Relaxed structures from a DFT study of the Os vacancy on Al-terminated CsCl-type OsAl(111)

They can include metastable forms and reference structures, such as a clean host or a free molecule. Learned potentials proposed many of the starting structures, and made any amorphous part.

A slab (Al54Os44), relaxed in r2SCAN with the first 45 atoms held:
98
Lattice="-6.359 11.0141 0 -12.718 0 0 0 0 24" pbc="T T F"
Al -12.718 2.448 6.5
Al -8.479 2.448 6.5
Al -4.239 2.448 6.5
Al -14.838 6.119 6.5
Al -10.598 6.119 6.5
Al -6.359 6.119 6.5
Al -16.957 9.79 6.5
Al -12.718 9.79 6.5
Al -8.479 9.79 6.5
Os -8.479 0 7.365
Os -4.239 0 7.365
Os 0 0 7.365
Os -10.598 3.671 7.365
Os -6.359 3.671 7.365
Os -2.12 3.671 7.365
Os -12.718 7.343 7.365
Os -8.479 7.343 7.365
Os -4.239 7.343 7.365
Al -10.598 1.224 8.231
Al -6.359 1.224 8.231
Al -2.12 1.224 8.231
Al -12.718 4.895 8.231
Al -8.479 4.895 8.231
Al -4.239 4.895 8.231
Al -14.838 8.566 8.231
Al -10.598 8.566 8.231
Al -6.359 8.566 8.231
Os -12.718 2.448 9.096
Os -8.479 2.448 9.096
Os -4.239 2.448 9.096
Os -14.838 6.119 9.096
Os -10.598 6.119 9.096
Os -6.359 6.119 9.096
Os -16.957 9.79 9.096
Os -12.718 9.79 9.096
Os -8.479 9.79 9.096
Al -8.479 0 9.961
Al -4.239 0 9.961
Al 0 0 9.961
Al -10.598 3.671 9.961
Al -6.359 3.671 9.961
Al -2.12 3.671 9.961
Al -12.718 7.343 9.961
Al -8.479 7.343 9.961
Al -4.239 7.343 9.961
Os -10.594 1.226 10.788
Os -6.364 1.226 10.788
Os -2.12 1.199 10.825
Os -12.724 4.898 10.795
Os -8.479 4.89 10.788
Os -4.234 4.898 10.795
Os -14.838 8.56 10.795
Os -10.577 8.579 10.825
Os -6.38 8.579 10.825
Al -12.727 2.436 11.646
Al -4.231 2.436 11.645
Al -10.593 6.132 11.645
Al -6.365 6.132 11.645
Al -16.972 9.788 11.646
Al -12.704 9.788 11.645
Al -8.479 2.447 11.672
Al -14.838 6.119 11.695
Al -8.479 9.79 11.772
Os -10.63 3.689 12.514
Os -6.328 3.689 12.514
Os -2.12 3.663 12.502
Os -12.712 7.346 12.502
Os -4.247 7.346 12.502
Os -14.838 10.977 12.513
Os -12.695 0.013 12.636
Os -4.263 0.013 12.636
Os -8.479 7.315 12.636
Al -10.532 1.262 13.344
Al -6.427 1.262 13.344
Al -8.479 4.816 13.344
Al -2.12 1.226 13.414
Al -12.762 4.92 13.378
Al -4.197 4.919 13.378
Al -14.838 8.516 13.378
Al -10.601 8.564 13.414
Al -6.357 8.564 13.414
Os -12.694 2.484 14.221
Os -4.264 2.484 14.221
Os -10.619 6.079 14.221
Os -6.34 6.078 14.221
Os -16.913 9.792 14.221
Os -12.763 9.792 14.221
Os -8.479 2.447 14.253
Os -14.838 6.118 14.3
Al -8.479 0.059 15.107
Al -10.547 3.641 15.107
Al -6.411 3.64 15.107
Al -2.12 3.595 15.053
Al -12.653 7.379 15.053
Al -4.305 7.379 15.053
Al -12.109 0.351 15.26
Al -4.851 0.352 15.261
Al -8.479 6.637 15.261

A slab (Al54Os44), relaxed in r2SCAN with the first 45 atoms held:
98
Lattice="-6.359 11.0141 0 -12.718 0 0 0 0 24" pbc="T T F"
Al -12.718 2.448 6.5
Al -8.479 2.448 6.5
Al -4.239 2.448 6.5
Al -14.838 6.119 6.5
Al -10.598 6.119 6.5
Al -6.359 6.119 6.5
Al -16.957 9.79 6.5
Al -12.718 9.79 6.5
Al -8.479 9.79 6.5
Os -8.479 0 7.365
Os -4.239 0 7.365
Os 0 0 7.365
Os -10.598 3.671 7.365
Os -6.359 3.671 7.365
Os -2.12 3.671 7.365
Os -12.718 7.343 7.365
Os -8.479 7.343 7.365
Os -4.239 7.343 7.365
Al -10.598 1.224 8.231
Al -6.359 1.224 8.231
Al -2.12 1.224 8.231
Al -12.718 4.895 8.231
Al -8.479 4.895 8.231
Al -4.239 4.895 8.231
Al -14.838 8.566 8.231
Al -10.598 8.566 8.231
Al -6.359 8.566 8.231
Os -12.718 2.448 9.096
Os -8.479 2.448 9.096
Os -4.239 2.448 9.096
Os -14.838 6.119 9.096
Os -10.598 6.119 9.096
Os -6.359 6.119 9.096
Os -16.957 9.79 9.096
Os -12.718 9.79 9.096
Os -8.479 9.79 9.096
Al -8.479 0 9.961
Al -4.239 0 9.961
Al 0 0 9.961
Al -10.598 3.671 9.961
Al -6.359 3.671 9.961
Al -2.12 3.671 9.961
Al -12.718 7.343 9.961
Al -8.479 7.343 9.961
Al -4.239 7.343 9.961
Os -10.595 1.234 10.815
Os -6.361 1.222 10.775
Os -2.105 1.206 10.813
Os -12.739 4.883 10.806
Os -8.459 4.894 10.821
Os -4.247 4.916 10.813
Os -6.389 8.549 10.813
Os -14.827 8.565 10.815
Os -10.589 8.584 10.821
Al -4.2 2.471 11.594
Al -10.655 6.086 11.594
Al -16.986 9.773 11.619
Al -12.714 2.446 11.68
Al -8.466 2.443 11.681
Al -14.837 6.123 11.68
Al -6.357 6.102 11.735
Al -12.716 9.803 11.681
Al -8.492 9.8 11.735
Os -14.818 3.683 12.515
Os -10.584 3.682 12.506
Os -12.701 7.349 12.506
Os -14.91 10.973 12.51
Os -12.701 0.004 12.57
Os -4.239 0.069 12.604
Os -6.299 3.637 12.604
Os -8.575 7.287 12.564
Os -16.944 7.356 12.57
Al -6.484 1.151 13.322
Al -6.465 8.505 13.315
Al -10.618 1.233 13.444
Al -2.072 1.24 13.4
Al -8.391 4.803 13.405
Al -12.632 4.944 13.429
Al -4.202 4.928 13.4
Al -14.839 8.545 13.444
Al -10.635 8.689 13.404
Os -10.406 6.23 14.143
Os -4.26 2.435 14.154
Os -17.067 9.727 14.211
Os -8.531 2.415 14.272
Os -12.717 2.515 14.27
Os -14.778 6.086 14.27
Os -12.772 9.761 14.272
Al -10.54 3.772 15.048
Al -12.603 7.343 15.048
Al -2.203 3.623 15.068
Al -8.185 7.514 15.062
Al -14.916 10.969 15.06
Al -12.599 0.247 15.229
Al -4.794 0.292 15.213
Al -6.384 3.045 15.213
Al -16.682 7.324 15.23
Os -5.989 8.78 15.713

A slab (Al72Os59), relaxed in r2SCAN with the first 60 atoms held:
131
Lattice="12.718 7.3427 0 -12.718 7.3427 0 0 0 24" pbc="T T F"
Al -4.239 2.448 6.5
Al 0 2.448 6.5
Al 4.239 2.448 6.5
Al -10.598 6.119 6.5
Al -6.359 6.119 6.5
Al -2.12 6.119 6.5
Al 2.12 6.119 6.5
Al 6.359 6.119 6.5
Al 10.598 6.119 6.5
Al -4.239 9.79 6.5
Al 0 9.79 6.5
Al 4.239 9.79 6.5
Os 0 0 7.365
Os -6.359 3.671 7.365
Os -2.12 3.671 7.365
Os 2.12 3.671 7.365
Os 6.359 3.671 7.365
Os -8.479 7.343 7.365
Os -4.239 7.343 7.365
Os 0 7.343 7.365
Os 4.239 7.343 7.365
Os 8.479 7.343 7.365
Os -2.12 11.014 7.365
Os 2.12 11.014 7.365
Al -2.12 1.224 8.231
Al 2.12 1.224 8.231
Al -8.479 4.895 8.231
Al -4.239 4.895 8.231
Al 0 4.895 8.231
Al 4.239 4.895 8.231
Al 8.479 4.895 8.231
Al -6.359 8.566 8.231
Al -2.12 8.566 8.231
Al 2.12 8.566 8.231
Al 6.359 8.566 8.231
Al 0 12.238 8.231
Os -4.239 2.448 9.096
Os 0 2.448 9.096
Os 4.239 2.448 9.096
Os -10.598 6.119 9.096
Os -6.359 6.119 9.096
Os -2.12 6.119 9.096
Os 2.12 6.119 9.096
Os 6.359 6.119 9.096
Os 10.598 6.119 9.096
Os -4.239 9.79 9.096
Os 0 9.79 9.096
Os 4.239 9.79 9.096
Al 0 0 9.961
Al -6.359 3.671 9.961
Al -2.12 3.671 9.961
Al 2.12 3.671 9.961
Al 6.359 3.671 9.961
Al -8.479 7.343 9.961
Al -4.239 7.343 9.961
Al 0 7.343 9.961
Al 4.239 7.343 9.961
Al 8.479 7.343 9.961
Al -2.12 11.014 9.961
Al 2.12 11.014 9.961
Os -2.115 1.226 10.805
Os 2.115 1.226 10.805
Os -4.24 4.882 10.798
Os 0 4.89 10.805
Os 4.228 4.902 10.798
Os -6.335 8.58 10.816
Os -2.144 8.581 10.816
Os 2.123 8.569 10.805
Os 6.355 8.568 10.805
Os -4.24 12.21 10.816
Os 0.011 12.244 10.798
Os 4.24 12.234 10.805
Al -6.358 6.122 11.638
Al -2.12 6.122 11.636
Al 6.361 6.117 11.637
Al 10.596 6.117 11.636
Al -8.476 9.789 11.636
Al -0.003 9.789 11.638
Al 0 2.448 11.689
Al -10.589 6.125 11.675
Al 2.11 6.124 11.675
Al 4.239 9.79 11.688
Al 8.479 9.779 11.675
Al -4.239 9.79 11.784
Os 0.003 0.014 12.516
Os -2.109 3.662 12.516
Os 2.106 3.667 12.516
Os -0.013 7.35 12.506
Os 8.479 7.329 12.506
Os -8.467 7.351 12.506
Os 4.236 7.358 12.516
Os 2.134 11.009 12.515
Os 6.348 11.004 12.516
Os 6.311 3.698 12.643
Os -4.238 7.287 12.643
Os -2.072 11.043 12.643
Al -2.095 1.233 13.396
Al 2.099 1.241 13.397
Al -4.241 4.765 13.378
Al -0.004 4.869 13.397
Al 4.127 4.961 13.378
Al -6.335 8.578 13.388
Al -2.142 8.581 13.388
Al 2.14 8.583 13.396
Al 6.335 8.575 13.396
Al -4.241 12.212 13.388
Al 4.244 12.212 13.395
Al 0.113 12.302 13.378
Os 4.234 2.452 14.204
Os -6.361 6.111 14.208
Os -2.121 6.112 14.204
Os 6.353 6.123 14.206
Os 10.604 6.123 14.205
Os 0.007 9.793 14.207
Os 0 2.447 14.298
Os -10.499 6.176 14.262
Os 2.021 6.176 14.263
Os 8.479 9.676 14.262
Os 4.239 9.791 14.296
Al -6.242 3.715 15.068
Al -2.235 3.717 15.067
Al 2.216 3.749 15.068
Al 4.22 7.22 15.068
Al 8.478 7.189 15.077
Al -8.346 7.422 15.078
Al -0.135 7.419 15.077
Al 2.022 11.093 15.067
Al 0.02 14.562 15.068
Al 5.703 4.051 15.301
Al -4.241 6.585 15.301
Al -1.463 11.393 15.301

A slab (Al72Os59), relaxed in r2SCAN with the first 60 atoms held:
131
Lattice="12.718 7.3427 0 -12.718 7.3427 0 0 0 24" pbc="T T F"
Al -4.239 2.448 6.5
Al 0 2.448 6.5
Al 4.239 2.448 6.5
Al -10.598 6.119 6.5
Al -6.359 6.119 6.5
Al -2.12 6.119 6.5
Al 2.12 6.119 6.5
Al 6.359 6.119 6.5
Al 10.598 6.119 6.5
Al -4.239 9.79 6.5
Al 0 9.79 6.5
Al 4.239 9.79 6.5
Os 0 0 7.365
Os -6.359 3.671 7.365
Os -2.12 3.671 7.365
Os 2.12 3.671 7.365
Os 6.359 3.671 7.365
Os -8.479 7.343 7.365
Os -4.239 7.343 7.365
Os 0 7.343 7.365
Os 4.239 7.343 7.365
Os 8.479 7.343 7.365
Os -2.12 11.014 7.365
Os 2.12 11.014 7.365
Al -2.12 1.224 8.231
Al 2.12 1.224 8.231
Al -8.479 4.895 8.231
Al -4.239 4.895 8.231
Al 0 4.895 8.231
Al 4.239 4.895 8.231
Al 8.479 4.895 8.231
Al -6.359 8.566 8.231
Al -2.12 8.566 8.231
Al 2.12 8.566 8.231
Al 6.359 8.566 8.231
Al 0 12.238 8.231
Os -4.239 2.448 9.096
Os 0 2.448 9.096
Os 4.239 2.448 9.096
Os -10.598 6.119 9.096
Os -6.359 6.119 9.096
Os -2.12 6.119 9.096
Os 2.12 6.119 9.096
Os 6.359 6.119 9.096
Os 10.598 6.119 9.096
Os -4.239 9.79 9.096
Os 0 9.79 9.096
Os 4.239 9.79 9.096
Al 0 0 9.961
Al -6.359 3.671 9.961
Al -2.12 3.671 9.961
Al 2.12 3.671 9.961
Al 6.359 3.671 9.961
Al -8.479 7.343 9.961
Al -4.239 7.343 9.961
Al 0 7.343 9.961
Al 4.239 7.343 9.961
Al 8.479 7.343 9.961
Al -2.12 11.014 9.961
Al 2.12 11.014 9.961
Os -4.213 4.896 10.828
Os -0.018 4.899 10.817
Os 4.233 4.896 10.785
Os -10.591 8.558 10.797
Os -6.346 8.588 10.827
Os -2.144 8.552 10.814
Os 2.134 8.574 10.821
Os 6.355 8.577 10.797
Os 10.597 8.561 10.785
Os -4.245 12.22 10.817
Os 0.013 12.247 10.821
Os 4.221 12.227 10.808
Al 0.008 2.429 11.645
Al -6.413 6.088 11.571
Al 2.116 6.106 11.622
Al 6.347 6.135 11.646
Al 10.585 6.123 11.622
Al 0.008 9.795 11.617
Al -4.232 2.444 11.674
Al 4.24 2.456 11.674
Al -10.579 6.123 11.708
Al -2.107 6.104 11.745
Al -4.246 9.808 11.745
Al 4.253 9.805 11.708
Os -6.34 3.703 12.509
Os 2.1 3.658 12.512
Os -8.443 7.343 12.509
Os 8.457 7.332 12.513
Os 4.222 7.362 12.517
Os 2.132 11.021 12.522
Os 0.009 14.661 12.517
Os -2.08 3.615 12.616
Os 6.33 3.733 12.616
Os -4.347 7.28 12.581
Os 0.044 7.374 12.59
Os -2.072 11.036 12.59
Al -2.237 8.499 13.309
Al -4.14 4.773 13.421
Al -8.429 4.924 13.442
Al -0.024 4.878 13.403
Al 4.164 4.944 13.363
Al 8.451 4.883 13.404
Al -10.588 8.511 13.36
Al 10.603 8.476 13.364
Al 6.317 8.604 13.36
Al -6.416 8.713 13.419
Al 2.172 8.646 13.476
Al 0.095 12.242 13.477
Os -6.154 6.237 14.11
Os 0.049 2.404 14.226
Os 2.05 6.16 14.181
Os 6.345 6.184 14.226
Os -0.132 9.713 14.186
Os -2.118 13.379 14.181
Os 4.139 2.472 14.27
Os -10.53 6.131 14.318
Os 8.45 9.691 14.27
Os 4.285 9.844 14.318
Al -6.234 3.814 15.027
Al -8.293 7.379 15.027
Al 2 10.944 15.043
Al 2.071 3.801 15.084
Al 8.567 7.234 15.084
Al 4.147 7.317 15.072
Al -3.953 7.508 15.082
Al -0.069 14.62 15.071
Al -2.108 2.996 15.229
Al 5.782 4.019 15.229
Al 0.346 7.44 15.361
Al -1.872 11.259 15.358
Os -1.767 8.769 15.714

A slab (Al72Os59), relaxed in r2SCAN with the first 60 atoms held:
131
Lattice="12.718 7.3427 0 -12.718 7.3427 0 0 0 24" pbc="T T F"
Al -4.239 2.448 6.5
Al 0 2.448 6.5
Al 4.239 2.448 6.5
Al -10.598 6.119 6.5
Al -6.359 6.119 6.5
Al -2.12 6.119 6.5
Al 2.12 6.119 6.5
Al 6.359 6.119 6.5
Al 10.598 6.119 6.5
Al -4.239 9.79 6.5
Al 0 9.79 6.5
Al 4.239 9.79 6.5
Os 0 0 7.365
Os -6.359 3.671 7.365
Os -2.12 3.671 7.365
Os 2.12 3.671 7.365
Os 6.359 3.671 7.365
Os -8.479 7.343 7.365
Os -4.239 7.343 7.365
Os 0 7.343 7.365
Os 4.239 7.343 7.365
Os 8.479 7.343 7.365
Os -2.12 11.014 7.365
Os 2.12 11.014 7.365
Al -2.12 1.224 8.231
Al 2.12 1.224 8.231
Al -8.479 4.895 8.231
Al -4.239 4.895 8.231
Al 0 4.895 8.231
Al 4.239 4.895 8.231
Al 8.479 4.895 8.231
Al -6.359 8.566 8.231
Al -2.12 8.566 8.231
Al 2.12 8.566 8.231
Al 6.359 8.566 8.231
Al 0 12.238 8.231
Os -4.239 2.448 9.096
Os 0 2.448 9.096
Os 4.239 2.448 9.096
Os -10.598 6.119 9.096
Os -6.359 6.119 9.096
Os -2.12 6.119 9.096
Os 2.12 6.119 9.096
Os 6.359 6.119 9.096
Os 10.598 6.119 9.096
Os -4.239 9.79 9.096
Os 0 9.79 9.096
Os 4.239 9.79 9.096
Al 0 0 9.961
Al -6.359 3.671 9.961
Al -2.12 3.671 9.961
Al 2.12 3.671 9.961
Al 6.359 3.671 9.961
Al -8.479 7.343 9.961
Al -4.239 7.343 9.961
Al 0 7.343 9.961
Al 4.239 7.343 9.961
Al 8.479 7.343 9.961
Al -2.12 11.014 9.961
Al 2.12 11.014 9.961
Os -0.014 12.223 10.749
Os -4.22 4.909 10.821
Os -0.027 4.91 10.813
Os 4.258 4.887 10.781
Os -10.594 8.56 10.8
Os -6.381 8.584 10.814
Os 2.13 8.572 10.797
Os 6.362 8.56 10.777
Os 10.595 8.56 10.789
Os 4.231 12.228 10.802
Os -2.118 8.581 10.874
Os -4.21 12.226 10.87
Al 0.003 2.447 11.634
Al -6.377 6.141 11.592
Al 2.133 6.096 11.615
Al -4.271 9.772 11.566
Al -4.247 2.463 11.654
Al 4.241 2.454 11.7
Al 6.369 6.094 11.708
Al 0.02 9.781 11.682
Al 4.263 9.794 11.68
Al 2.097 13.446 11.698
Al -2.11 13.464 11.681
Al -2.134 6.126 11.762
Os -6.348 3.742 12.505
Os 2.108 3.655 12.521
Os -8.533 7.295 12.501
Os 4.252 7.337 12.515
Os 8.494 7.347 12.521
Os 12.709 7.344 12.53
Os 2.134 11.006 12.538
Os -2.107 3.622 12.629
Os 0.06 7.361 12.621
Os -2.161 10.972 12.563
Os -6.285 10.977 12.719
Os -4.336 7.425 12.764
Al 0.044 12.255 13.189
Al 4.229 4.908 13.332
Al 6.384 8.603 13.299
Al -4.147 4.906 13.419
Al -0.029 4.919 13.385
Al -10.618 8.498 13.399
Al 10.603 8.464 13.386
Al -6.574 8.578 13.386
Al 2.22 8.635 13.396
Al 8.395 4.99 13.514
Al -2.061 8.379 13.463
Al 4.204 12.243 13.453
Os -6.316 6.144 14.096
Os 0.032 2.487 14.208
Os 2.11 6.13 14.169
Al -4.312 9.615 14.222
Os 8.464 9.782 14.237
Os 4.11 2.457 14.307
Os 6.316 6.257 14.332
Os 4.365 9.79 14.261
Os -0.064 9.883 14.371
Os -2.076 13.292 14.365
Os 2.025 13.412 14.39
Os -2.237 10.889 14.934
Al -8.481 7.288 15.045
Al -0.117 0.157 15.087
Al -6.27 3.791 15.055
Al 2.072 3.791 15.108
Al 4.097 7.36 15.11
Al 8.621 7.364 15.078
Al 2.26 10.862 15.093
Al 0.552 7.67 15.211
Al -2.11 2.956 15.277
Al 5.732 4.059 15.293
Al 0.056 12.25 15.716

A slab (Al96Os79), relaxed in r2SCAN with the first 80 atoms held:
175
Lattice="-8.4787 14.6855 0 -16.9573 0 0 0 0 24" pbc="T T F"
Al -16.957 2.448 6.5
Al -12.718 2.448 6.5
Al -8.479 2.448 6.5
Al -4.239 2.448 6.5
Al -19.077 6.119 6.5
Al -14.838 6.119 6.5
Al -10.598 6.119 6.5
Al -6.359 6.119 6.5
Al -21.197 9.79 6.5
Al -16.957 9.79 6.5
Al -12.718 9.79 6.5
Al -8.479 9.79 6.5
Al -23.316 13.462 6.5
Al -19.077 13.462 6.5
Al -14.838 13.462 6.5
Al -10.598 13.462 6.5
Os -12.718 0 7.365
Os -8.479 0 7.365
Os -4.239 0 7.365
Os 0 0 7.365
Os -14.838 3.671 7.365
Os -10.598 3.671 7.365
Os -6.359 3.671 7.365
Os -2.12 3.671 7.365
Os -16.957 7.343 7.365
Os -12.718 7.343 7.365
Os -8.479 7.343 7.365
Os -4.239 7.343 7.365
Os -19.077 11.014 7.365
Os -14.838 11.014 7.365
Os -10.598 11.014 7.365
Os -6.359 11.014 7.365
Al -14.838 1.224 8.231
Al -10.598 1.224 8.231
Al -6.359 1.224 8.231
Al -2.12 1.224 8.231
Al -16.957 4.895 8.231
Al -12.718 4.895 8.231
Al -8.479 4.895 8.231
Al -4.239 4.895 8.231
Al -19.077 8.566 8.231
Al -14.838 8.566 8.231
Al -10.598 8.566 8.231
Al -6.359 8.566 8.231
Al -21.197 12.238 8.231
Al -16.957 12.238 8.231
Al -12.718 12.238 8.231
Al -8.479 12.238 8.231
Os -16.957 2.448 9.096
Os -12.718 2.448 9.096
Os -8.479 2.448 9.096
Os -4.239 2.448 9.096
Os -19.077 6.119 9.096
Os -14.838 6.119 9.096
Os -10.598 6.119 9.096
Os -6.359 6.119 9.096
Os -21.197 9.79 9.096
Os -16.957 9.79 9.096
Os -12.718 9.79 9.096
Os -8.479 9.79 9.096
Os -23.316 13.462 9.096
Os -19.077 13.462 9.096
Os -14.838 13.462 9.096
Os -10.598 13.462 9.096
Al -12.718 0 9.961
Al -8.479 0 9.961
Al -4.239 0 9.961
Al 0 0 9.961
Al -14.838 3.671 9.961
Al -10.598 3.671 9.961
Al -6.359 3.671 9.961
Al -2.12 3.671 9.961
Al -16.957 7.343 9.961
Al -12.718 7.343 9.961
Al -8.479 7.343 9.961
Al -4.239 7.343 9.961
Al -19.077 11.014 9.961
Al -14.838 11.014 9.961
Al -10.598 11.014 9.961
Al -6.359 11.014 9.961
Os -14.838 1.219 10.82
Os -10.603 1.227 10.796
Os -6.359 1.199 10.823
Os -2.115 1.227 10.796
Os -16.961 4.897 10.82
Os -12.714 4.897 10.82
Os -8.481 4.901 10.813
Os -4.237 4.901 10.814
Os -19.081 8.562 10.813
Os -14.838 8.561 10.797
Os -10.595 8.562 10.813
Os -6.359 8.567 10.845
Os -21.203 12.237 10.813
Os -8.473 12.237 10.813
Os -16.936 12.25 10.823
Os -12.739 12.25 10.823
Al -8.472 2.446 11.642
Al -4.246 2.446 11.641
Al -16.96 9.797 11.641
Al -12.716 9.797 11.641
Al -19.072 13.457 11.641
Al -10.603 13.457 11.642
Al -16.96 2.446 11.665
Al -12.715 2.446 11.664
Al -19.085 6.124 11.689
Al -14.838 6.122 11.665
Al -10.59 6.124 11.689
Al -6.359 6.114 11.677
Al -21.192 9.793 11.677
Al -8.483 9.793 11.677
Al -23.316 13.452 11.689
Al -14.838 13.462 11.766
Os -19.081 3.686 12.52
Os -14.838 3.671 12.496
Os -10.595 3.686 12.52
Os -6.359 3.674 12.511
Os -16.972 7.339 12.52
Os -12.703 7.339 12.52
Os -4.252 7.35 12.515
Os -8.466 7.35 12.515
Os -19.08 11.013 12.511
Os -10.596 11.012 12.511
Os -6.359 10.999 12.515
Os -25.425 14.675 12.52
Os -21.207 14.675 12.52
Os -8.511 0.019 12.637
Os -4.207 0.019 12.637
Os -14.838 10.976 12.637
Al -14.838 1.211 13.411
Al -6.36 1.214 13.401
Al -10.677 1.27 13.367
Al -2.04 1.269 13.367
Al -16.968 4.902 13.41
Al -12.707 4.902 13.411
Al -8.495 4.919 13.408
Al -4.223 4.919 13.41
Al -19.089 8.541 13.408
Al -14.838 8.475 13.368
Al -10.586 8.541 13.409
Al -21.225 12.24 13.409
Al -16.949 12.243 13.401
Al -12.726 12.243 13.401
Al -8.45 12.241 13.409
Al -6.359 8.566 13.489
Os -16.914 2.473 14.244
Os -12.76 2.472 14.243
Os -8.479 2.465 14.214
Os -4.239 2.463 14.212
Os -14.838 6.069 14.244
Os -16.972 9.782 14.213
Os -12.704 9.782 14.213
Os -19.091 13.454 14.213
Os -10.584 13.453 14.213
Os -19.064 6.112 14.293
Os -10.611 6.112 14.292
Os -6.36 6.072 14.264
Os -21.156 9.813 14.264
Os -8.519 9.814 14.263
Os -23.316 13.476 14.293
Al -8.446 7.363 15.049
Al -4.273 7.361 15.049
Al -6.359 10.976 15.049
Al -12.632 0.058 15.077
Al -0.086 0.059 15.077
Al -10.606 3.569 15.077
Al -6.357 3.576 15.068
Al -2.114 3.568 15.077
Al -14.836 3.671 15.081
Al -16.865 7.388 15.077
Al -12.811 7.388 15.077
Al -18.994 11.062 15.068
Al -10.681 11.061 15.068
Al -9.087 0.352 15.269
Al -3.629 0.352 15.27
Al -14.838 10.312 15.269

A slab (Al96Os79), relaxed in r2SCAN with the first 80 atoms held:
175
Lattice="-8.4787 14.6855 0 -16.9573 0 0 0 0 24" pbc="T T F"
Al -16.957 2.448 6.5
Al -12.718 2.448 6.5
Al -8.479 2.448 6.5
Al -4.239 2.448 6.5
Al -19.077 6.119 6.5
Al -14.838 6.119 6.5
Al -10.598 6.119 6.5
Al -6.359 6.119 6.5
Al -21.197 9.79 6.5
Al -16.957 9.79 6.5
Al -12.718 9.79 6.5
Al -8.479 9.79 6.5
Al -23.316 13.462 6.5
Al -19.077 13.462 6.5
Al -14.838 13.462 6.5
Al -10.598 13.462 6.5
Os -12.718 0 7.365
Os -8.479 0 7.365
Os -4.239 0 7.365
Os 0 0 7.365
Os -14.838 3.671 7.365
Os -10.598 3.671 7.365
Os -6.359 3.671 7.365
Os -2.12 3.671 7.365
Os -16.957 7.343 7.365
Os -12.718 7.343 7.365
Os -8.479 7.343 7.365
Os -4.239 7.343 7.365
Os -19.077 11.014 7.365
Os -14.838 11.014 7.365
Os -10.598 11.014 7.365
Os -6.359 11.014 7.365
Al -14.838 1.224 8.231
Al -10.598 1.224 8.231
Al -6.359 1.224 8.231
Al -2.12 1.224 8.231
Al -16.957 4.895 8.231
Al -12.718 4.895 8.231
Al -8.479 4.895 8.231
Al -4.239 4.895 8.231
Al -19.077 8.566 8.231
Al -14.838 8.566 8.231
Al -10.598 8.566 8.231
Al -6.359 8.566 8.231
Al -21.197 12.238 8.231
Al -16.957 12.238 8.231
Al -12.718 12.238 8.231
Al -8.479 12.238 8.231
Os -16.957 2.448 9.096
Os -12.718 2.448 9.096
Os -8.479 2.448 9.096
Os -4.239 2.448 9.096
Os -19.077 6.119 9.096
Os -14.838 6.119 9.096
Os -10.598 6.119 9.096
Os -6.359 6.119 9.096
Os -21.197 9.79 9.096
Os -16.957 9.79 9.096
Os -12.718 9.79 9.096
Os -8.479 9.79 9.096
Os -23.316 13.462 9.096
Os -19.077 13.462 9.096
Os -14.838 13.462 9.096
Os -10.598 13.462 9.096
Al -12.718 0 9.961
Al -8.479 0 9.961
Al -4.239 0 9.961
Al 0 0 9.961
Al -14.838 3.671 9.961
Al -10.598 3.671 9.961
Al -6.359 3.671 9.961
Al -2.12 3.671 9.961
Al -16.957 7.343 9.961
Al -12.718 7.343 9.961
Al -8.479 7.343 9.961
Al -4.239 7.343 9.961
Al -19.077 11.014 9.961
Al -14.838 11.014 9.961
Al -10.598 11.014 9.961
Al -6.359 11.014 9.961
Os -14.842 1.221 10.799
Os -10.601 1.228 10.793
Os -6.362 1.209 10.825
Os -2.111 1.227 10.822
Os -16.958 4.893 10.814
Os -12.715 4.891 10.793
Os -8.469 4.901 10.79
Os -4.234 4.904 10.829
Os -19.1 8.553 10.836
Os -14.818 8.57 10.826
Os -10.613 8.571 10.825
Os -6.348 8.567 10.829
Os -21.198 12.238 10.815
Os -12.743 12.224 10.814
Os -8.472 12.244 10.822
Os -16.944 12.253 10.826
Al -4.246 2.447 11.637
Al -8.466 2.463 11.647
Al -10.579 6.122 11.647
Al -17.017 9.756 11.602
Al -8.482 9.784 11.637
Al -10.614 13.453 11.627
Al -16.966 2.443 11.688
Al -12.716 2.448 11.652
Al -19.066 6.109 11.695
Al -14.832 6.123 11.663
Al -6.341 6.129 11.692
Al -21.199 9.804 11.695
Al -12.703 9.771 11.733
Al -23.324 13.456 11.688
Al -19.071 13.464 11.663
Al -14.847 13.485 11.733
Os -14.857 3.663 12.505
Os -10.585 3.679 12.525
Os -6.34 3.685 12.508
Os -2.132 3.663 12.52
Os -16.956 7.346 12.518
Os -21.168 7.359 12.522
Os -8.457 7.353 12.508
Os -19.073 11.014 12.518
Os -6.372 11.007 12.52
Os -21.213 14.672 12.504
Os -8.5 14.673 12.514
Os -4.215 0.028 12.591
Os -8.504 0.052 12.629
Os -12.686 7.294 12.629
Os -14.925 10.964 12.55
Os -10.562 11.022 12.59
Al -12.829 12.173 13.31
Al -14.867 1.206 13.361
Al -6.384 1.243 13.411
Al -10.681 1.251 13.366
Al -12.736 4.81 13.366
Al -16.975 4.865 13.392
Al -8.444 4.916 13.354
Al -14.765 8.487 13.403
Al -10.594 8.535 13.411
Al -21.231 12.236 13.393
Al -16.99 12.34 13.403
Al -2.066 1.228 13.473
Al -4.221 4.932 13.451
Al -19.02 8.599 13.5
Al -6.317 8.563 13.451
Al -8.448 12.281 13.473
Os -12.789 2.406 14.22
Os -4.249 2.446 14.21
Os -8.526 2.499 14.229
Os -10.578 6.053 14.229
Os -8.484 9.783 14.21
Os -16.763 9.903 14.155
Os -10.734 13.384 14.202
Os -16.906 2.441 14.292
Os -19.024 6.12 14.285
Os -14.882 6.09 14.252
Os -6.372 6.111 14.288
Os -21.168 9.835 14.285
Os -19.124 13.438 14.252
Os -23.297 13.509 14.292
Al -6.36 3.597 15.049
Al -21.154 7.366 15.043
Al -8.543 7.378 15.049
Al -16.894 7.494 15.047
Al -18.915 10.994 15.047
Al -8.622 14.603 15.041
Al -12.636 0.04 15.093
Al -10.742 3.589 15.103
Al -2.115 3.576 15.06
Al -14.761 3.722 15.093
Al -6.438 11.065 15.06
Al -14.562 11.173 15.058
Al -9.069 0.34 15.247
Al -12.719 6.66 15.247
Al -4.051 0.253 15.291
Al -10.286 11.05 15.288
Os -12.369 12.44 15.714
